Relaxed structures: Cmcm ZrSi2(010) on P21212 Pd7Se4(100)

4 cells of ZrSi2(010) on 1 of Pd7Se4(100), with [101] along [001]; the film is strained by +2.4% and −0.9% in the plane and −0.3% along its normal. The learned potential PET-MAD placed the film on the substrate, for up to three pairs of terminations. DFT then relaxed up to 6 Å on each side of the interface, with the rest of the substrate held and the rest of the film rigid, and the same atoms of each slab alone.

The interface (28 Pd, 16 Se, 32 Si and 16 Zr atoms), relaxed in r2SCAN+rVV10:
92
Lattice="5.3149 0 0 0 10.2983 0 0 0 40.32" pbc="T T F"
Se 4.541 2.088 6.602
Pd 0.889 3.743 7.154
Se 2.735 5.381 7.396
Pd 2.641 7.931 7.498
Se 1.789 10.212 7.661
Pd 4.556 10.232 7.79
Pd 2.796 2.203 8.259
Pd 0.824 6.326 8.578
Pd 4.331 4.317 8.969
Se 4.496 7.984 9.038
Se 0.986 2.951 9.838
Pd 0.939 9.48 9.894
Pd 4.526 1.398 10.278
Pd 2.644 7.416 10.561
Se 2.733 0.094 11.209
Pd 0.903 5.11 11.152
Se 3.528 5.125 11.165
Pd 2.623 2.821 11.749
Pd 4.454 8.933 12.028
Se 0.977 7.416 12.366
Pd 0.792 0.853 12.463
Pd 4.523 6.002 13.317
Se 4.338 2.267 13.415
Pd 0.861 3.784 13.753
Pd 2.692 7.971 14.032
Pd 4.399 10.291 14.647
Se 2.716 5.076 14.678
Se 1.742 10.282 14.679
Pd 2.684 2.28 15.197
Pd 0.865 6.395 15.444
Se 4.451 8.037 15.767
Pd 4.575 4.157 15.996
Se 1.002 2.763 16.904
Pd 0.743 9.539 16.939
Pd 2.618 7.416 17.178
Pd 4.306 1.451 17.334
Pd 1.235 5.035 18.091
Se 3.709 4.098 18.419
Se 2.481 0.225 18.461
Pd 4.153 8.757 18.799
Se 1.033 7.422 18.972
Pd 1.86 2.732 19.476
Pd 5.289 0.717 19.709
Pd 4.463 6 19.715
Zr 4.721 3.303 20.952
Zr 2.034 5.78 21.048
Zr 2.454 0.518 21.175
Zr 5.009 8.394 21.293
Si 2.112 3.159 21.799
Si 2.342 8.315 21.935
Si 5.058 0.699 21.996
Si 4.765 5.783 22.005
Si 3.592 1.971 23.334
Si 0.883 4.48 23.347
Si 3.567 7.081 23.538
Si 1.003 9.657 23.472
Zr 0.943 1.94 24.235
Zr 3.564 4.495 24.225
Zr 0.917 7.056 24.246
Zr 3.629 9.681 24.247
Si 2.264 0.644 26.377
Si 4.922 0.647 26.381
Si 2.264 3.222 26.381
Si 4.921 3.219 26.377
Si 2.264 5.793 26.377
Si 4.922 5.797 26.381
Si 2.264 8.371 26.381
Si 4.921 8.368 26.377
Zr 3.589 1.932 28.511
Zr 0.932 4.507 28.511
Zr 3.589 7.081 28.511
Zr 0.932 9.656 28.511
Si 0.934 1.932 29.304
Si 3.591 4.507 29.304
Si 0.934 7.081 29.304
Si 3.591 9.656 29.304
Si 2.26 0.652 30.852
Si 4.917 3.227 30.852
Si 2.26 5.801 30.852
Si 4.917 8.376 30.852
Zr 4.916 0.654 31.596
Zr 2.258 3.228 31.596
Zr 4.916 5.803 31.596
Zr 2.258 8.377 31.596
Si 0.929 1.936 33.764
Si 3.596 1.944 33.762
Si 0.938 4.519 33.762
Si 3.586 4.511 33.764
Si 0.929 7.085 33.764
Si 3.596 7.094 33.762
Si 0.938 9.668 33.762
Si 3.586 9.66 33.764

The slab of P21212 Pd7Se4(100) alone (28 Pd and 16 Se atoms), relaxed in r2SCAN+rVV10:
44
Lattice="5.3149 0 0 0 10.2983 0 0 0 26.88" pbc="T T F"
Se 4.541 2.088 6.769
Pd 0.889 3.743 7.322
Se 2.735 5.381 7.564
Pd 2.641 7.931 7.666
Se 1.789 10.212 7.828
Pd 4.556 10.232 7.958
Pd 2.796 2.203 8.426
Pd 0.824 6.326 8.746
Pd 4.331 4.317 9.137
Se 4.496 7.984 9.206
Se 0.986 2.951 10.006
Pd 0.939 9.48 10.062
Pd 4.526 1.398 10.445
Pd 2.644 7.416 10.729
Pd 0.903 5.11 11.319
Se 3.528 5.125 11.332
Se 2.733 0.094 11.377
Pd 2.623 2.821 11.916
Pd 4.454 8.933 12.195
Se 0.977 7.416 12.534
Pd 0.792 0.853 12.631
Pd 4.523 6.002 13.485
Se 4.338 2.267 13.582
Pd 0.861 3.784 13.92
Pd 2.692 7.971 14.199
Se 2.624 5.184 14.775
Se 1.781 10.285 14.776
Pd 4.397 10.277 14.792
Pd 2.667 2.311 15.396
Pd 0.866 6.563 15.725
Pd 4.514 4.303 16.045
Se 4.33 8.078 16.054
Pd 0.884 9.451 16.942
Se 0.907 2.834 17.042
Pd 4.393 1.306 17.341
Pd 2.65 7.532 17.828
Se 3.57 5.12 18.184
Pd 0.831 5.175 18.259
Se 2.836 10.132 18.438
Pd 2.654 2.93 18.692
Pd 4.829 8.91 19.195
Pd 0.918 0.94 19.261
Se 1.167 7.144 19.796
Pd 4.048 6.503 20.067

The strained slab of Cmcm ZrSi2(010) alone (32 Si and 16 Zr atoms), relaxed in r2SCAN+rVV10:
48
Lattice="5.3149 0 0 0 10.2983 0 0 0 25.6" pbc="T T F"
Si 4.495 0.171 5.901
Si 4.495 5.32 5.89
Zr 1.838 0.171 6.489
Zr 4.495 2.747 6.532
Zr 1.838 5.321 6.487
Zr 4.495 7.894 6.532
Si 1.838 2.746 7.23
Si 1.838 7.895 7.23
Si 3.265 1.352 8.534
Si 0.41 4.141 8.533
Si 3.265 6.5 8.534
Si 0.41 9.29 8.533
Zr 0.564 1.514 9.5
Zr 3.112 3.978 9.5
Zr 0.563 6.663 9.5
Zr 3.112 9.127 9.5
Si 1.838 0.17 11.623
Si 4.495 0.173 11.626
Si 1.838 2.748 11.626
Si 4.495 2.744 11.623
Si 1.838 5.319 11.623
Si 4.495 5.322 11.626
Si 1.838 7.897 11.626
Si 4.495 7.894 11.623
Zr 3.163 1.458 13.757
Zr 0.505 4.032 13.757
Zr 3.163 6.607 13.757
Zr 0.505 9.182 13.757
Si 0.507 1.458 14.55
Si 3.165 4.032 14.55
Si 0.507 6.607 14.55
Si 3.165 9.182 14.55
Si 1.833 0.178 16.098
Si 4.491 2.752 16.098
Si 1.833 5.327 16.098
Si 4.491 7.902 16.098
Zr 4.489 0.18 16.842
Zr 1.832 2.754 16.842
Zr 4.489 5.329 16.842
Zr 1.832 7.903 16.842
Si 0.502 1.462 19.01
Si 3.169 1.47 19.007
Si 0.512 4.045 19.007
Si 3.16 4.037 19.01
Si 0.502 6.611 19.01
Si 3.169 6.619 19.007
Si 0.512 9.194 19.007
Si 3.16 9.186 19.01

The slab of P21212 Pd7Se4(100) alone (28 Pd and 16 Se atoms), relaxed in r2SCAN+rVV10:
44
Lattice="5.3149 0 0 0 10.2983 0 0 0 26.88" pbc="T T F"
Se 0.897 3.113 6.926
Pd 0.59 9.472 7.022
Pd 4.513 1.491 7.412
Pd 2.616 7.507 7.787
Se 2.714 10.167 7.872
Se 3.551 5.248 8.105
Pd 0.78 5.198 8.216
Pd 2.576 2.922 8.648
Pd 4.418 8.997 9.161
Pd 0.939 0.858 9.396
Se 0.87 7.422 9.472
Se 4.32 2.204 10.298
Pd 4.381 5.978 10.339
Pd 0.796 3.746 10.701
Pd 2.642 8.029 11.044
Se 1.758 0.046 11.595
Pd 4.398 0.037 11.62
Se 2.582 5.055 11.648
Pd 2.692 2.328 12.199
Pd 0.861 6.515 12.478
Se 4.338 8.031 12.816
Pd 4.523 4.296 12.913
Pd 0.792 9.445 13.767
Se 0.977 2.882 13.864
Pd 4.454 1.366 14.203
Pd 2.623 7.477 14.482
Pd 0.863 5.219 15.028
Se 2.626 0.042 15.111
Se 3.567 5.135 15.092
Pd 2.629 2.821 15.698
Pd 4.435 8.943 15.945
Se 0.966 7.414 16.292
Pd 0.792 0.885 16.476
Pd 4.211 6.348 17.207
Pd 0.66 3.876 17.384
Se 4.183 2.143 17.459
Pd 1.588 9.043 18.191
Pd 1.667 6.2 18.364
Pd 4.206 10.044 18.483
Pd 3.605 4.17 18.717
Pd 2.159 1.723 18.856
Se 3.551 7.736 19.117
Se 1.39 4.006 19.651
Se 0.78 0.13 19.964

The interface (28 Pd, 16 Se, 32 Si and 16 Zr atoms), relaxed in r2SCAN+rVV10:
92
Lattice="5.3149 0 0 0 10.2983 0 0 0 40.32" pbc="T T F"
Se 4.541 2.088 6.55
Pd 0.889 3.743 7.103
Se 2.735 5.381 7.345
Pd 2.641 7.931 7.446
Se 1.789 10.212 7.609
Pd 4.556 10.232 7.739
Pd 2.796 2.203 8.207
Pd 0.824 6.326 8.527
Pd 4.331 4.317 8.918
Se 4.496 7.984 8.987
Se 0.986 2.951 9.787
Pd 0.939 9.48 9.842
Pd 4.526 1.398 10.226
Pd 2.644 7.416 10.51
Pd 0.903 5.11 11.1
Se 3.528 5.125 11.113
Se 2.733 0.094 11.157
Pd 2.623 2.821 11.697
Pd 4.454 8.933 11.976
Se 0.977 7.416 12.314
Pd 0.792 0.853 12.412
Pd 4.523 6.002 13.266
Se 4.338 2.267 13.363
Pd 0.861 3.784 13.701
Pd 2.692 7.971 13.98
Pd 4.407 0.022 14.591
Se 2.712 5.061 14.574
Se 1.713 10.295 14.665
Pd 2.656 2.259 15.221
Pd 0.914 6.436 15.387
Se 4.48 8.072 15.664
Pd 4.577 4.119 15.865
Pd 0.726 9.54 16.927
Se 0.995 2.814 17.002
Pd 2.75 7.471 17.2
Pd 4.267 1.573 17.505
Pd 1.134 5.112 17.892
Se 3.668 5.121 17.921
Se 2.473 0.227 18.374
Se 1.024 7.596 18.864
Pd 4.096 8.801 19.105
Pd 2.622 3.305 19.741
Pd 0.264 0.758 19.802
Pd 4.988 5.856 20.029
Si 4.024 2.008 21.29
Si 3.959 9.745 21.311
Si 1.342 2.09 21.41
Si 1.226 4.592 21.379
Si 1.293 7.26 21.365
Si 3.755 7.318 21.411
Si 3.796 4.535 21.491
Si 1.334 9.739 21.497
Zr 2.64 0.76 23.463
Zr 5.245 3.3 23.489
Zr 2.532 5.895 23.514
Zr 5.214 8.481 23.508
Si 5.272 0.738 24.294
Si 2.585 3.32 24.3
Si 5.209 5.895 24.266
Si 2.567 8.482 24.296
Si 1.248 2.038 25.831
Si 3.905 4.612 25.831
Si 1.248 7.187 25.831
Si 3.905 9.761 25.831
Zr 3.905 2.038 26.627
Zr 1.248 4.613 26.627
Zr 3.905 7.187 26.627
Zr 1.248 9.762 26.627
Si 5.234 0.749 28.76
Si 2.576 0.752 28.756
Si 2.576 3.324 28.76
Si 5.234 3.327 28.756
Si 2.576 5.901 28.756
Si 5.234 5.898 28.76
Si 2.576 8.473 28.76
Si 5.234 8.476 28.756
Zr 1.245 2.038 30.865
Zr 3.903 4.612 30.865
Zr 1.245 7.187 30.865
Zr 3.903 9.761 30.865
Si 3.903 2.039 31.766
Si 1.246 4.614 31.766
Si 3.903 7.189 31.766
Si 1.246 9.763 31.766
Si 2.576 0.753 33.442
Si 5.234 3.327 33.442
Si 2.576 5.902 33.442
Si 5.234 8.476 33.442
Zr 5.232 0.752 33.784
Zr 2.575 3.327 33.784
Zr 5.232 5.902 33.784
Zr 2.575 8.476 33.784

The strained slab of Cmcm ZrSi2(010) alone (32 Si and 16 Zr atoms), relaxed in r2SCAN+rVV10:
48
Lattice="5.3149 0 0 0 10.2983 0 0 0 25.6" pbc="T T F"
Si 1.139 2.096 6.597
Si 4.075 2.091 6.616
Si 1.152 4.484 6.615
Si 4.085 4.479 6.595
Si 4.074 7.244 6.616
Si 1.14 7.25 6.596
Si 1.151 9.637 6.617
Si 4.087 9.631 6.598
Zr 2.612 0.715 8.62
Zr 2.612 5.864 8.619
Zr 5.27 3.289 8.9
Zr 5.269 8.439 8.901
Si 5.27 0.715 9.456
Si 2.613 3.29 9.462
Si 5.27 5.864 9.458
Si 2.612 8.438 9.463
Si 1.284 2.002 11.053
Si 3.941 4.577 11.053
Si 1.284 7.151 11.053
Si 3.941 9.726 11.053
Zr 3.941 2.003 11.849
Zr 1.284 4.577 11.849
Zr 3.941 7.152 11.849
Zr 1.284 9.726 11.849
Si 2.612 0.717 13.978
Si 5.27 0.714 13.982
Si 2.612 3.288 13.982
Si 5.269 3.291 13.978
Si 2.612 5.866 13.978
Si 5.27 5.863 13.982
Si 2.612 8.437 13.982
Si 5.269 8.441 13.978
Zr 1.281 2.002 16.087
Zr 3.939 4.577 16.087
Zr 1.281 7.151 16.087
Zr 3.939 9.726 16.087
Si 3.939 2.004 16.987
Si 1.282 4.579 16.987
Si 3.939 7.153 16.987
Si 1.282 9.728 16.987
Si 2.612 0.717 18.663
Si 5.269 3.292 18.663
Si 2.612 5.866 18.663
Si 5.269 8.441 18.663
Zr 5.268 0.717 19.006
Zr 2.61 3.291 19.006
Zr 5.268 5.866 19.006
Zr 2.61 8.441 19.006
